Relaxed surfaces of Ni4GeTiO8 (R3m)

Miller indices refer to the conventional cell with roughly a = 5.9 Å, c = 14.4 Å. A slab's termination, or an adsorbate's site, needn't be the most stable one. Unless it was free, the lattice is the bulk crystal's, which may come from another functional.

A (11-20) slab (8 Ge, 32 Ni, 64 O and 8 Ti atoms), relaxed in r2SCAN:
112
Lattice="10.0651 0 0 -3.3178 9.5233 0 0 0 26.6108" pbc="T T F"
O 5.852 2.905 7.497
O -0.84 7.667 7.497
O 9 0.608 7.552
Ni 7.375 1.827 7.592
O 2.308 5.369 7.552
Ni 0.683 6.589 7.592
O 8.471 2.823 8.841
Ge 5.062 3.619 8.843
O 1.78 7.584 8.841
Ge -1.629 8.38 8.843
O 6.834 0.453 8.894
O 1.657 0.619 8.882
Ni 0.02 1.706 8.885
O 3.344 3.072 8.92
O 0.142 5.214 8.894
O 5.031 5.381 8.882
Ni 3.394 6.468 8.885
O 6.717 7.833 8.92
Ti 1.903 4.33 8.956
Ni 8.443 4.654 8.952
Ti 5.277 9.091 8.956
Ni 1.751 9.416 8.952
O 9.231 0.631 10.31
Ni 2.54 1.771 10.297
Ni 7.569 1.781 10.337
O 0.865 3.023 10.312
O 2.54 5.393 10.31
Ni 0.878 6.542 10.337
Ni 5.913 6.532 10.297
O 4.239 7.785 10.312
O 4.157 0.563 10.417
O 5.917 3.026 10.383
O 7.531 5.325 10.417
O -0.774 7.788 10.383
O 1.781 0.561 11.792
O 6.738 0.624 11.833
Ni 5.02 1.814 11.792
O 3.345 2.827 11.779
O 8.395 3.007 11.824
Ge 0.025 3.605 11.798
Ti 6.691 4.306 11.795
O 5.155 5.322 11.792
O 0.046 5.386 11.833
Ni -1.671 6.576 11.792
O 6.719 7.589 11.779
O 1.704 7.768 11.824
Ge 3.398 8.366 11.798
Ti 0 9.068 11.795
Ni 3.348 4.702 11.915
Ni 6.722 9.464 11.915
O 4.13 0.59 13.117
O 7.504 5.352 13.117
Ni 2.521 1.806 13.248
Ni 5.894 6.568 13.248
O 0.85 3.035 13.3
O 5.883 3.035 13.311
O -0.809 7.797 13.31
O 4.224 7.797 13.3
Ni 7.553 1.806 13.363
Ni 0.862 6.568 13.363
O 9.163 0.59 13.494
O 2.471 5.352 13.494
Ni 8.381 4.702 14.696
Ni 1.69 9.464 14.695
O 1.705 0.624 14.778
O 6.814 0.561 14.819
Ni -0.013 1.814 14.819
O 8.378 2.827 14.831
O 3.363 3.007 14.787
Ge 5.057 3.605 14.813
Ti 1.659 4.306 14.816
O 0.122 5.322 14.819
O 5.079 5.386 14.778
Ni 3.361 6.576 14.819
O 1.686 7.589 14.831
O 6.736 7.768 14.787
Ge -1.634 8.366 14.813
Ti 5.033 9.068 14.816
O 9.19 0.563 16.194
O 0.885 3.026 16.228
O 2.498 5.325 16.194
O 4.258 7.788 16.228
O 4.198 0.631 16.301
Ni 2.537 1.78 16.273
Ni 7.572 1.771 16.314
O 5.898 3.023 16.299
O 7.572 5.393 16.301
Ni 0.881 6.532 16.314
Ni 5.91 6.542 16.273
O -0.794 7.785 16.299
O 1.801 0.453 17.717
O 6.69 0.619 17.729
Ni 5.053 1.706 17.726
O 8.376 3.072 17.691
Ti 6.935 4.33 17.655
Ni 3.41 4.654 17.659
O 5.175 5.214 17.717
O -0.002 5.38 17.729
Ni -1.638 6.468 17.726
O 1.685 7.833 17.691
Ti 0.244 9.091 17.655
Ni 6.784 9.416 17.659
O 3.438 2.823 17.77
Ge 0.029 3.619 17.768
O 6.812 7.584 17.77
Ge 3.403 8.38 17.768
Ni 2.342 1.827 19.019
Ni 5.716 6.589 19.019
O 3.967 0.608 19.059
O 0.819 2.905 19.114
O 7.341 5.369 19.059
O 4.193 7.667 19.114

A (11-20) slab (8 Ge, 32 Ni, 64 O and 8 Ti atoms), relaxed in r2SCAN with the first 44 atoms held:
112
Lattice="10.0651 0 0 -3.3178 9.5233 0 0 0 26.4978" pbc="T T F"
O 1.779 0.546 11.856
O 6.744 0.621 11.856
Ni 5.028 1.811 11.856
O 3.353 2.835 11.856
O 8.393 2.98 11.856
Ge 0.014 3.606 11.856
Ti 6.713 4.298 11.856
Ni 3.311 4.736 11.856
O 5.153 5.308 11.856
O 0.053 5.383 11.856
Ni -1.663 6.573 11.856
O 6.727 7.597 11.856
O 1.702 7.742 11.856
Ge 3.387 8.367 11.856
Ti 0.021 9.06 11.856
Ni 6.685 9.497 11.856
O 4.167 0.549 13.189
O 7.54 5.311 13.189
Ni 2.537 1.784 13.309
O 0.855 3.02 13.342
Ni 5.91 6.545 13.309
O 4.228 7.782 13.342
Ni 7.569 1.784 13.383
O 5.887 3.02 13.35
Ni 0.878 6.545 13.383
O -0.804 7.782 13.35
O 9.199 0.549 13.504
O 2.508 5.311 13.504
O 6.812 0.546 14.836
O 1.712 0.621 14.836
Ni -0.004 1.811 14.836
O 8.385 2.835 14.836
O 3.361 2.98 14.836
Ge 5.046 3.606 14.836
Ti 1.68 4.298 14.836
Ni 8.343 4.736 14.836
O 0.12 5.308 14.836
O 5.085 5.383 14.836
Ni 3.369 6.573 14.836
O 1.694 7.597 14.836
O 6.734 7.742 14.836
Ge -1.645 8.367 14.836
Ti 5.054 9.06 14.836
Ni 1.652 9.497 14.836
O 9.017 0.723 7.421
O 5.846 2.937 7.428
O 2.326 5.485 7.421
O -0.845 7.699 7.428
Ni 7.412 1.891 7.533
Ni 0.72 6.652 7.533
Ni 2.592 1.728 7.647
O 1.134 2.877 7.614
Ni 5.966 6.49 7.646
O 4.508 7.638 7.614
Ti 1.726 4.331 8.646
Ti 5.1 9.093 8.646
O 1.768 0.541 8.89
O 6.788 0.57 8.875
Ni 0.01 1.786 8.859
O 8.389 2.859 8.885
O 3.426 2.975 8.885
Ge 5.141 3.518 8.888
O 0.097 5.332 8.875
O 5.142 5.303 8.89
Ni 3.383 6.548 8.859
O 1.698 7.62 8.885
O 6.8 7.736 8.884
Ge -1.551 8.279 8.888
Ni -1.615 4.654 9.04
Ni 1.759 9.416 9.04
O 9.231 0.501 10.161
O 2.54 5.263 10.161
Ni 7.625 1.723 10.358
Ni 2.496 1.82 10.439
O 0.828 2.996 10.399
O 5.939 2.994 10.423
Ni 0.933 6.485 10.358
Ni 5.87 6.582 10.439
O -0.752 7.756 10.423
O 4.202 7.758 10.399
O 4.14 0.586 10.476
O 7.514 5.347 10.476
O 9.158 0.558 16.201
O 2.467 5.319 16.201
Ni 7.52 1.799 16.301
O 0.813 3.025 16.264
O 5.859 3.005 16.315
Ni 0.828 6.561 16.301
O -0.832 7.766 16.315
O 4.187 7.787 16.264
O 4.168 0.59 16.443
Ni 2.505 1.768 16.438
O 7.542 5.352 16.443
Ni 5.878 6.529 16.438
Ge -0.423 3.862 17.204
Ge 2.951 8.624 17.204
O 6.658 0.671 17.743
O 8.28 2.976 17.744
Ni 3.416 4.609 17.668
O -0.033 5.433 17.743
O 1.589 7.737 17.744
Ni 6.79 9.371 17.668
O 1.724 0.55 17.833
Ni 4.943 1.792 17.823
O 3.36 2.84 17.806
O 5.098 5.312 17.833
Ni -1.749 6.554 17.823
O 6.734 7.602 17.806
Ti 6.715 4.43 17.902
Ti 0.023 9.192 17.902
O 4.193 0.497 19.118
O 7.567 5.259 19.118

A (01-12) slab (6 Ge, 24 Ni, 48 O and 6 Ti atoms, net moment 0.7 μB), relaxed in r2SCAN with the first 30 atoms held:
84
Lattice="5.8569 0 0 -0.1809 11.6955 0 0 0 27.2083" pbc="T T F"
Ni 2.944 2.804 11.519
Ni 2.854 8.652 11.519
O 0.045 1.375 12.603
O -0.028 4.305 12.633
O 3.001 4.39 12.615
Ni 1.47 5.759 12.633
O -0.046 7.222 12.603
O -0.119 10.153 12.633
O 2.911 10.238 12.615
Ni 1.38 11.606 12.633
O 3.088 1.276 12.674
Ti 4.264 5.752 12.674
O 2.997 7.124 12.674
Ti 4.173 11.6 12.674
Ge 0.014 2.825 13.665
Ge -0.077 8.672 13.665
O 4.353 5.787 14.538
O 4.262 11.635 14.538
O 1.586 5.723 14.6
O 1.496 11.571 14.6
Ni 2.983 1.337 14.698
O 1.484 2.814 14.712
O 4.437 2.836 14.716
Ni 2.949 4.301 14.666
Ni 2.893 7.185 14.698
O 1.393 8.662 14.712
O 4.346 8.684 14.716
Ni 2.858 10.149 14.666
Ni 0.029 5.663 15.689
Ni -0.062 11.51 15.689
Ni -0.179 11.672 7.849
O 0.057 1.7 8.202
O -0.054 9.984 8.289
O 0.06 4.191 8.443
O -0.02 7.496 8.436
O 2.872 1.478 8.509
Ni 4.347 2.914 8.522
O 2.886 4.349 8.482
O 2.817 7.306 8.512
Ni 4.26 8.737 8.523
O 2.755 10.169 8.484
Ti 1.414 3.045 8.616
Ti 1.351 8.626 8.631
Ge 2.74 11.668 9.449
Ge 2.862 5.815 9.488
O 1.361 2.929 10.433
O 1.277 8.784 10.441
Ni -0.011 1.448 10.497
O 4.511 2.87 10.458
Ni -0.061 4.357 10.498
O 1.418 5.83 10.541
Ni -0.095 7.278 10.484
O 4.42 8.723 10.461
Ni -0.152 10.184 10.498
O 1.289 11.672 10.523
O 4.222 11.651 10.536
O 4.319 5.81 10.551
O 0.185 1.411 16.733
O 0.093 7.269 16.742
O 3.001 1.34 16.813
Ni 4.523 2.782 16.793
O 0.198 4.131 16.766
O 2.984 4.207 16.75
O 2.913 7.165 16.832
Ti 1.385 8.61 16.802
Ni 4.414 8.605 16.794
O 0.083 9.936 16.818
O 2.878 10.057 16.79
Ti 1.504 2.746 16.924
Ge 2.97 5.626 17.862
Ge 2.858 11.557 17.879
Ni 0.067 1.297 18.732
O 4.733 2.846 18.745
O 1.375 2.876 18.736
Ni 0.058 4.221 18.736
O 4.525 5.612 18.739
Ni 0.047 7.055 18.728
O 1.466 5.649 18.806
O 1.326 8.613 18.796
Ni -0.022 10.149 18.783
O 4.372 11.525 18.77
O 1.371 11.56 18.818
O 4.654 8.574 18.869
Ni 2.991 8.58 19.395

A (12-32) slab (12 Ge, 48 Ni, 96 O and 12 Ti atoms), relaxed in r2SCAN with the first 60 atoms held:
168
Lattice="10.1101 0 0 3.4682 15.0226 0 0 0 26.9157" pbc="T T F"
Ni 3.227 1.479 11.547
Ni 10.016 8.991 11.547
O 8.363 4.843 11.868
O 5.042 12.355 11.868
O 5.028 0.997 12.041
O 10.049 1.126 12.044
O 3.305 4.853 12.035
Ni 7.554 6.721 12.002
O 11.817 8.509 12.041
O 6.728 8.638 12.044
O 10.094 12.365 12.035
Ni 4.233 14.232 12.002
Ti 2.528 6.842 12.067
Ti 9.318 14.353 12.067
Ge 5.001 4.498 12.514
Ge 11.79 12.009 12.514
O 7.414 2.101 12.936
O 4.093 9.613 12.936
Ni 8.325 0.363 12.98
Ni 1.606 4.078 13.012
O 5.871 5.974 12.988
O 10.91 6.003 12.991
Ni 5.004 7.874 12.98
Ni 8.395 11.589 13.012
O 7.589 13.515 12.991
O 12.66 13.485 12.988
O 2.345 2.169 13.107
O 9.134 9.68 13.107
Ni 8.275 3.724 13.427
Ni 4.954 11.236 13.427
O 3.301 7.088 13.749
O 10.09 14.6 13.749
Ni 5.812 1.454 13.883
Ti 0.787 1.576 13.948
O 10.076 3.242 13.921
O 4.986 3.371 13.924
O 8.353 7.098 13.916
Ni 2.491 8.965 13.883
Ti 7.576 9.087 13.948
O 6.755 10.754 13.921
O 11.776 10.883 13.924
O 5.032 14.609 13.916
Ge 10.049 6.743 14.395
Ge 6.728 14.254 14.395
O 2.352 4.346 14.816
O 9.141 11.858 14.816
O 4.129 0.708 14.869
O 9.169 0.737 14.872
Ni 3.263 2.608 14.86
Ni 6.654 6.323 14.893
O 5.848 8.248 14.872
O 10.918 8.219 14.869
Ni 10.052 10.119 14.86
Ni 3.333 13.834 14.893
O 7.392 4.414 14.987
O 4.071 11.925 14.987
Ni 3.212 5.969 15.307
Ni 10.001 13.481 15.307
O 1.559 1.822 15.629
O 8.349 9.333 15.629
O 3.859 3.127 7.433
O 10.648 10.639 7.433
O 2.447 6.708 7.516
O 9.236 14.219 7.516
Ni 3.045 4.954 7.567
Ni 9.835 12.466 7.567
O 3.229 0.448 8.397
Ti 2.52 2.359 8.404
O 1.601 3.95 8.365
O 10.018 7.96 8.397
Ti 9.31 9.87 8.404
O 8.39 11.461 8.365
Ge 4.927 0.014 8.772
Ge 11.716 7.526 8.772
Ni 4.914 3.266 9.184
O 4.152 5.075 9.155
Ni 11.703 10.778 9.184
O 10.941 12.586 9.155
O 0.795 1.493 9.274
O 5.747 1.507 9.285
O 9.022 5.259 9.292
Ni 8.414 7.181 9.32
O 2.426 9.019 9.285
O 7.584 9.004 9.274
O 5.702 12.77 9.292
Ni 5.093 14.693 9.32
Ni 4.969 6.593 9.767
Ni 11.759 14.104 9.767
O 3.282 2.677 10.076
Ni 2.441 4.485 10.141
O 6.763 6.217 10.097
O 10.071 10.188 10.076
Ni 9.231 11.996 10.141
O 3.442 13.728 10.097
O 8.372 2.641 10.203
Ti 7.725 4.504 10.21
O 5.051 10.153 10.203
Ti 4.405 12.015 10.21
O 1.658 6.391 10.265
O 8.447 13.903 10.266
Ge 10.06 2.258 10.61
Ge 6.739 9.769 10.61
Ni 6.659 1.831 11.072
O 5.839 3.755 11.105
Ni 10.057 5.626 11.059
O 9.156 7.362 11.122
Ni 3.338 9.343 11.072
O 12.628 11.266 11.105
Ni 6.736 13.137 11.059
O 5.835 14.873 11.122
O 10.907 3.74 11.154
O 4.099 7.447 11.188
O 7.586 11.251 11.154
O 10.888 14.959 11.188
O 5.018 5.486 15.744
O 11.807 12.997 15.744
O 6.592 1.87 15.802
Ni 10.845 3.695 15.792
Ti 5.826 3.796 15.786
O 10.026 5.625 15.846
O 3.271 9.381 15.802
Ni 7.524 11.207 15.792
Ti 12.615 11.307 15.786
O 6.705 13.136 15.846
Ge 8.311 1.492 16.285
Ge 4.99 9.003 16.285
Ni 4.914 1.088 16.741
O 4.112 3.012 16.674
O 9.152 2.977 16.71
Ni 8.289 4.735 16.695
Ni 11.703 8.6 16.741
O 5.831 10.488 16.71
O 10.901 10.523 16.674
Ni 4.968 12.247 16.695
O 7.44 6.506 16.777
O 4.119 14.018 16.777
O 2.376 6.75 16.855
O 9.165 14.261 16.855
Ni 1.532 0.579 17.004
Ni 8.321 8.091 17.004
Ni 5.716 6.007 17.535
Ni 12.506 13.518 17.535
O 8.298 0.334 17.608
O 6.542 4.128 17.58
O 4.977 7.845 17.608
O 3.221 11.639 17.58
O 3.23 0.197 17.681
O 1.605 4.163 17.692
Ti 11.07 6.033 17.719
O 10.019 7.709 17.681
O 8.395 11.674 17.692
Ti 7.749 13.544 17.719
Ge 3.303 3.848 18.09
Ge 10.092 11.359 18.09
O 4.14 5.338 18.54
Ni 3.333 7.139 18.545
O 10.929 12.85 18.54
Ni 10.122 14.651 18.544
O 5.781 1.323 18.585
O 2.46 8.835 18.586
Ni 5.726 3.14 18.952
Ni 12.515 10.651 18.952
Ni 4.063 0.866 19.332
Ni 10.853 8.377 19.332
O 3.76 2.79 19.426
O 11.514 6.5 19.386
O 10.55 10.302 19.426
O 8.193 14.011 19.386

A (02-21) slab (10 Ge, 40 Ni, 80 O and 10 Ti atoms, net moment 0.6 μB), relaxed in r2SCAN with the first 48 atoms held:
140
Lattice="10.0847 0 0 3.3113 11.2184 0 0 0 27.2529" pbc="T T F"
Ni 1.659 5.552 11.306
Ni 3.315 11.161 11.306
Ni 4.192 3.338 11.632
Ni 5.848 8.947 11.632
Ni 3.33 0.501 11.656
Ni 9.235 3.298 11.695
Ni 4.986 6.111 11.656
Ni 10.89 8.908 11.695
Ge 6.684 1.016 11.978
Ge 8.34 6.625 11.978
O 5.895 4.362 12.132
O 7.55 9.971 12.132
O 5.019 1.543 12.309
O 10.154 1.576 12.33
O 6.674 7.152 12.309
O 11.81 7.185 12.33
O 10.937 4.194 12.399
O 12.593 9.804 12.399
Ti 1.536 2.542 12.935
Ti 3.192 8.152 12.935
O 3.333 3.52 13.548
O 8.511 3.473 13.519
O 4.989 9.129 13.548
O 10.166 9.082 13.519
O 2.471 0.732 13.563
O 7.514 0.736 13.557
O 4.127 6.341 13.563
O 9.169 6.345 13.557
Ni 6.702 3.969 13.83
Ni 8.357 9.578 13.83
Ni 4.192 1.716 14.219
Ni 9.235 1.755 14.156
Ni 10.028 4.528 14.18
Ni 5.848 7.325 14.219
Ni 10.89 7.364 14.156
Ni 11.684 10.137 14.18
Ge 3.298 5.042 14.503
Ge 4.953 10.652 14.503
O 0.852 2.779 14.656
O 2.508 8.388 14.656
O 11.717 5.569 14.833
O 13.372 11.178 14.833
O 5.895 2.612 14.923
O 6.768 5.602 14.854
O 7.55 8.221 14.923
O 8.423 11.212 14.854
Ti 6.579 0.96 15.46
Ti 8.234 6.569 15.46
O 9.271 0.127 6.8
O 10.929 5.737 6.797
Ti 1.837 5.546 8.083
Ti 3.492 11.155 8.084
O 6.882 1.02 8.485
O 1.729 1.061 8.515
O 8.537 6.629 8.484
O 3.386 6.671 8.517
O 2.528 3.789 8.55
O 4.183 9.397 8.552
O 7.662 3.83 8.839
O 9.317 9.439 8.84
Ni 5.219 1.478 8.894
Ni 6.875 7.087 8.894
Ni 9.204 4.963 9.143
Ni 10.859 10.573 9.143
Ni 8.331 2.048 9.17
Ni 4.149 4.864 9.214
Ni 9.986 7.657 9.17
Ni 5.805 10.473 9.213
Ge 1.67 2.544 9.481
Ge 3.325 8.153 9.482
O 9.244 0.342 9.584
O 10.9 5.953 9.582
O 10.089 3.099 9.725
O 11.744 8.708 9.727
O 4.17 0.185 9.777
O 5.058 3.16 9.775
O 5.826 5.795 9.779
O 6.712 8.769 9.777
Ti 6.608 4.12 10.284
Ti 8.263 9.731 10.285
O 3.456 5.059 11.01
O 5.111 10.667 11.009
O 2.477 2.301 11.07
O 7.529 2.297 11.063
O 8.398 5.11 11.052
O 4.128 7.911 11.076
O 9.185 7.905 11.064
O 10.054 10.718 11.052
O 3.47 1.873 16.014
O 4.156 4.776 16.031
O 5.091 7.522 16.016
O 5.819 10.378 16.025
O 8.356 1.973 16.062
O 9.174 4.801 16.074
O 10.004 7.587 16.057
O 10.83 10.401 16.066
Ni 1.762 2.515 16.35
Ni 3.383 8.088 16.34
Ni 4.996 2.981 16.619
Ni 6.653 8.597 16.618
Ni 4.203 0.146 16.69
Ni 9.206 0.202 16.741
Ni 5.852 5.76 16.691
Ni 10.843 5.838 16.757
Ge 8.426 3.478 17.069
Ge 10.074 9.092 17.067
O 5.876 1.169 17.19
O 7.518 6.783 17.186
O 0.815 1.145 17.294
O 1.668 4.175 17.331
O 2.441 6.785 17.291
O 3.359 9.72 17.294
O 6.753 3.999 17.454
O 8.402 9.598 17.454
Ti 3.205 5.12 18.093
Ti 4.88 10.759 18.072
O 4.101 3.368 18.364
O 4.901 6.046 18.437
O 5.767 8.976 18.358
O 3.27 0.417 18.464
O 9.276 3.237 18.589
O 10.933 8.85 18.581
O 8.445 0.435 18.67
O 10.086 6.063 18.689
Ni 6.678 1.027 18.946
Ni 8.312 6.643 18.954
Ni 10.124 1.505 19.102
Ni 5.969 3.242 19.085
Ni 10.916 4.245 19.127
Ni 11.773 7.123 19.109
Ni 7.616 8.857 19.097
Ni 12.593 9.836 19.093
Ge 3.443 1.957 19.348
Ge 5.092 7.576 19.335
O 4.073 10.939 19.639
O 2.415 5.352 19.658
O 1.812 2.468 19.755
O 3.461 8.08 19.753
O 5.088 1.788 20.071
O 6.729 7.39 20.073

A (11-23) slab (6 Ge, 24 Ni, 48 O and 6 Ti atoms), relaxed in r2SCAN with the first 34 atoms held:
84
Lattice="5.8569 0 0 2.8508 9.6529 0 0 0 29.7719" pbc="T T F"
Ni 6.015 3.466 11.859
O 1.618 2.137 12.318
O 4.708 2.106 12.402
O 6.017 6.974 12.479
O 3.204 6.916 12.586
Ge 5.987 8.741 12.811
Ni 6.071 0.852 13.076
Ni 1.677 5.667 13.138
Ti 4.47 5.679 13.178
Ni 3.151 2.522 13.41
O 3.208 4.426 13.714
O 6.035 4.356 13.766
O 4.553 9.205 13.753
O 7.457 9.184 13.76
Ni 3.099 7.845 14.385
O 4.559 6.516 14.844
O 7.65 6.484 14.928
O 6.108 1.7 15.005
O 3.294 1.642 15.112
Ge 6.077 3.467 15.336
Ni 3.155 5.231 15.602
Ni 1.767 0.393 15.664
Ti 4.561 0.405 15.704
Ni 6.092 6.901 15.936
O 6.149 8.804 16.239
O 1.69 3.91 16.286
O 4.643 3.931 16.279
O 3.119 8.735 16.292
Ni 3.19 2.571 16.911
O 4.65 1.242 17.37
O 1.883 1.21 17.453
O 3.192 6.079 17.531
O 6.235 6.021 17.637
Ge 3.161 7.846 17.862
O 0.586 1.652 7.109
O 6.036 7.606 7.504
O 2.997 8.004 7.529
Ge 0.121 0.103 7.934
Ni 2.278 1.996 8.131
Ni 4.52 6.546 8.145
Ni 6.188 3.313 8.205
Ti 7.419 6.697 8.174
O 6.139 5.196 8.496
O 4.447 0.443 8.724
O 3.058 5.283 8.69
O 1.654 0.32 8.933
Ni 5.965 8.693 9.323
O 3.057 2.636 9.859
O 4.666 7.33 9.915
O 7.381 7.376 9.857
O 6.088 2.508 10.001
Ge 3.064 4.398 10.234
Ni 6.007 6.043 10.506
Ni 4.539 1.314 10.574
Ti 1.476 1.278 10.698
Ni 3.112 7.791 10.897
O 0.213 0.035 11.228
O 1.631 4.813 11.219
O 4.524 4.794 11.235
O 5.925 9.635 11.259
Ni 6.063 9.586 18.134
Ti 1.654 4.814 18.242
Ni 4.699 4.763 18.17
Ni 6.222 1.59 18.449
O 6.225 3.506 18.682
O 7.535 8.287 18.732
O 3.197 3.477 18.763
O 4.614 8.271 18.762
Ni 6.081 6.954 19.448
O 3.219 0.79 20.031
O 4.805 5.532 20.014
O 1.702 5.576 19.959
O 0.268 0.668 20.054
Ge 3.262 2.559 20.357
Ni 6.15 4.216 20.562
Ni 7.573 9.098 20.575
Ni 3.286 6.17 20.821
Ti 4.587 9.106 21.009
O 6.077 8.032 21.109
O 4.753 2.926 21.227
O 1.785 3.038 21.191
O 3.105 7.939 21.248
Ni 6.265 1.741 21.685
O 1.581 0.471 22.413
